Relaxed structures: Im-3m Na(100) on C2/m Ni3Sn4(001)

4 cells of Na(100) on 3 of Ni3Sn4(001), with [010] along [1-30]; the film is strained by +2.6% and +2.5% in the plane and −2.7% along its normal. The learned potential PET-MAD placed the film on the substrate, for up to three pairs of terminations. DFT then relaxed up to 6 Å on each side of the interface, with the rest of the substrate held and the rest of the film rigid, and the same atoms of each slab alone.

The interface (Na24Ni27Sn36), relaxed in r2SCAN+rVV10:
87
Lattice="-6.0609 -6.0676 0 6.0609 -6.0676 0 0 0 38.4" pbc="T T F"
Sn -2.021 -9.985 6.59
Sn 2.02 -9.985 6.59
Sn 0 -3.917 6.59
Ni 0 -11.572 6.677
Ni -2.02 -5.504 6.677
Ni 2.02 -5.504 6.677
Sn -4.042 -7.096 7.05
Sn -0.002 -7.096 7.05
Sn 4.039 -7.096 7.05
Ni -0.001 -9.399 8.099
Ni -2.022 -3.331 8.099
Ni 2.019 -3.331 8.099
Sn 0 -11.771 9.124
Sn -2.02 -5.703 9.124
Sn 2.021 -5.703 9.124
Sn -2.021 -8.942 9.648
Sn 2.019 -8.942 9.648
Sn -0.001 -2.874 9.648
Ni -4.04 -7.268 9.815
Ni 0 -7.268 9.815
Ni 4.041 -7.268 9.815
Ni -2.02 -6.859 11.448
Ni 2.02 -6.859 11.448
Ni 0 -0.791 11.448
Sn -4.041 -5.152 11.563
Sn 0 -5.152 11.563
Sn 4.041 -5.152 11.563
Sn 0 -8.427 12.195
Sn -2.02 -2.36 12.195
Sn 2.02 -2.36 12.195
Ni 0 -10.773 13.136
Ni -2.02 -4.705 13.136
Ni 2.02 -4.705 13.136
Sn -2.02 -7.05 14.077
Sn 2.02 -7.05 14.077
Sn 0 -0.982 14.077
Sn -4.041 -4.257 14.709
Sn 0 -4.258 14.709
Sn 4.041 -4.257 14.709
Ni 0 -8.619 14.825
Ni -2.02 -2.551 14.825
Ni 2.02 -2.551 14.825
Ni -2.024 -8.197 16.479
Ni 2.02 -8.208 16.461
Ni 0.003 -2.135 16.473
Sn -0.013 -6.529 16.639
Sn 4.048 -6.529 16.631
Sn -4.04 -6.525 16.658
Sn -0.01 -9.809 17.112
Sn -2.014 -3.754 17.114
Sn 2.027 -3.73 17.128
Ni 2.018 -6.104 18.13
Ni -2.024 -6.109 18.196
Ni -0.003 -0.036 18.179
Sn 2.047 -8.467 19.129
Sn -2.011 -8.454 19.215
Sn -0.016 -2.39 19.171
Ni -0.021 -10.039 19.538
Ni -2.003 -3.974 19.554
Ni 2.023 -3.951 19.564
Sn 0.05 -5.582 19.765
Sn 3.986 -5.611 19.762
Sn -4.055 -5.53 19.813
Na 0.358 -8.22 21.731
Na 1.891 -2.048 21.742
Na -2.028 -2.25 21.934
Na -1.874 -5.658 22.101
Na -0.268 -11.471 22.168
Na 2.012 -5.282 22.446
Na -1.688 -8.539 24.376
Na -4.167 -5.016 24.434
Na 1.747 -7.886 25.449
Na 1.095 -2.322 25.417
Na 4.516 -5.619 25.67
Na -0.989 -5.185 25.665
Na -1.418 -8.311 28.05
Na -4.449 -5.277 28.05
Na 1.612 -5.277 28.05
Na -1.418 -2.244 28.05
Na 1.6 -8.326 30.075
Na -1.43 -5.292 30.075
Na 4.631 -5.292 30.075
Na 1.6 -2.259 30.075
Na -1.43 -8.322 32.108
Na -4.46 -5.288 32.108
Na 1.601 -5.288 32.108
Na -1.43 -2.255 32.108

The strained slab of Im-3m Na(100) alone (Na24), relaxed in r2SCAN+rVV10:
24
Lattice="-6.0609 -6.0676 0 6.0609 -6.0676 0 0 0 24" pbc="T T F"
Na 1.596 -8.317 6.621
Na -1.433 -5.28 6.617
Na 4.621 -5.287 6.619
Na 1.595 -2.253 6.618
Na -1.437 -8.316 8.714
Na -4.466 -5.286 8.712
Na 1.593 -5.285 8.72
Na -1.435 -2.25 8.718
Na 1.593 -8.322 10.839
Na -1.44 -5.284 10.841
Na 4.625 -5.283 10.837
Na 1.595 -2.25 10.843
Na -1.435 -8.315 13.013
Na -4.466 -5.282 13.013
Na 1.595 -5.282 13.013
Na -1.435 -2.248 13.013
Na 1.583 -8.33 15.038
Na -1.447 -5.297 15.038
Na 4.614 -5.297 15.038
Na 1.583 -2.263 15.038
Na -1.447 -8.326 17.07
Na -4.478 -5.292 17.07
Na 1.583 -5.292 17.07
Na -1.447 -2.259 17.07
